Relaxed surfaces of Hf2SiAs3 (P-4m2)

Miller indices refer to the conventional cell with roughly a = 3.6 Å, c = 8.2 Å. A slab's termination, or an adsorbate's site, needn't be the most stable one. Unless it was free, the lattice is the bulk crystal's, which may come from another functional.

A (001) slab with OH added as an adsorbate (24 As, 1 H, 16 Hf, 1 O and 8 Si atoms), relaxed in RPBE with the first 24 atoms held:
50
Lattice="7.3767 0 0 0 7.3767 0 0 0 29.6268" pbc="T T F"
As 0 1.844 6.288
As 3.688 1.844 6.288
As 0 5.533 6.288
As 3.688 5.533 6.288
Hf 1.844 0 7.248
Hf 5.533 0 7.248
Hf 1.844 3.688 7.248
Hf 5.533 3.688 7.248
Si 0 0 9.431
Si 3.688 0 9.431
As 1.844 1.844 9.442
As 5.533 1.844 9.442
Si 0 3.688 9.431
Si 3.688 3.688 9.431
As 1.844 5.533 9.442
As 5.533 5.533 9.442
Hf 0 1.844 11.608
Hf 3.688 1.844 11.608
Hf 0 5.533 11.608
Hf 3.688 5.533 11.608
As 1.844 0 12.609
As 5.533 0 12.609
As 1.844 3.688 12.609
As 5.533 3.688 12.609
As 0.005 1.844 14.495
As 3.683 1.844 14.495
As 0.004 5.539 14.498
As 3.684 5.539 14.498
Hf 1.844 3.699 15.505
Hf 5.533 3.694 15.487
Hf 1.844 7.371 15.519
Hf 5.533 7.372 15.509
As 5.533 1.849 17.643
As 1.844 1.867 17.64
Si -0.001 3.687 17.675
Si 3.689 3.687 17.675
As 5.533 5.532 17.664
Si 0.006 7.352 17.702
Si 3.682 7.352 17.702
As 1.844 5.534 17.766
Hf 3.723 1.886 19.823
Hf 7.342 1.886 19.823
Hf 3.778 5.433 19.932
Hf 7.287 5.433 19.932
O 1.844 0.896 20.483
As 5.533 0.021 20.828
As 5.533 3.639 20.941
As 1.844 3.531 21.1
H 1.844 0.581 21.407
As 1.844 5.721 21.928

A (001) slab with OH added as an adsorbate (24 As, 1 H, 16 Hf, 1 O and 8 Si atoms), relaxed in RPBE with the first 24 atoms held:
50
Lattice="7.3767 0 0 0 7.3767 0 0 0 29.6268" pbc="T T F"
As 0 1.844 6.288
As 3.688 1.844 6.288
As 0 5.533 6.288
As 3.688 5.533 6.288
Hf 1.844 0 7.248
Hf 5.533 0 7.248
Hf 1.844 3.688 7.248
Hf 5.533 3.688 7.248
Si 0 0 9.431
Si 3.688 0 9.431
As 1.844 1.844 9.442
As 5.533 1.844 9.442
Si 0 3.688 9.431
Si 3.688 3.688 9.431
As 1.844 5.533 9.442
As 5.533 5.533 9.442
Hf 0 1.844 11.608
Hf 3.688 1.844 11.608
Hf 0 5.533 11.608
Hf 3.688 5.533 11.608
As 1.844 0 12.609
As 5.533 0 12.609
As 1.844 3.688 12.609
As 5.533 3.688 12.609
As 0.006 1.845 14.488
As 3.69 1.844 14.525
As 0.01 5.533 14.494
As 3.684 5.533 14.52
Hf 1.855 0.019 15.511
Hf 5.529 0.014 15.493
Hf 1.856 3.67 15.511
Hf 5.528 3.676 15.493
Si 0 0.011 17.647
Si 0 3.678 17.644
As 5.511 5.533 17.622
As 1.866 1.844 17.737
As 5.517 1.845 17.675
As 1.811 5.533 17.681
Si 3.704 0.028 17.757
Si 3.703 3.66 17.758
Hf 7.36 1.844 19.837
Hf 7.279 5.53 19.842
Hf 3.599 5.533 19.864
As 5.41 0.029 20.646
As 5.408 3.656 20.651
As 1.624 3.793 21.015
As 1.615 7.265 21.019
Hf 3.408 1.836 21.345
O 3.607 1.835 23.252
H 3.034 1.832 24.029

A (001) slab (24 As, 16 Hf and 8 Si atoms), relaxed in RPBE with the first 24 atoms held:
48
Lattice="7.3767 0 0 0 7.3767 0 0 0 29.6268" pbc="T T F"
As 0 1.844 6.288
As 3.688 1.844 6.288
As 0 5.533 6.288
As 3.688 5.533 6.288
Hf 1.844 0 7.248
Hf 5.533 0 7.248
Hf 1.844 3.688 7.248
Hf 5.533 3.688 7.248
Si 0 0 9.431
Si 3.688 0 9.431
As 1.844 1.844 9.442
As 5.533 1.844 9.442
Si 0 3.688 9.431
Si 3.688 3.688 9.431
As 1.844 5.533 9.442
As 5.533 5.533 9.442
Hf 0 1.844 11.608
Hf 3.688 1.844 11.608
Hf 0 5.533 11.608
Hf 3.688 5.533 11.608
As 1.844 0 12.609
As 5.533 0 12.609
As 1.844 3.688 12.609
As 5.533 3.688 12.609
As 0.012 1.847 14.504
As 3.676 1.847 14.504
As 0.013 5.551 14.497
As 3.675 5.551 14.497
Hf 1.844 0.009 15.543
Hf 5.533 0.004 15.494
Hf 1.844 3.696 15.513
Hf 5.533 3.704 15.474
As 5.533 1.861 17.618
As 5.533 5.554 17.641
As 1.844 1.857 17.742
Si 3.69 3.697 17.654
Si 7.375 3.697 17.654
As 1.844 5.534 17.736
Si 0.012 7.37 17.725
Si 3.677 7.37 17.725
Hf 3.855 1.945 19.809
Hf 7.21 1.945 19.809
Hf 3.766 5.452 19.878
Hf 7.299 5.452 19.878
As 5.533 0.024 20.854
As 1.844 3.471 20.938
As 5.533 3.697 20.948
As 1.844 5.8 21.789
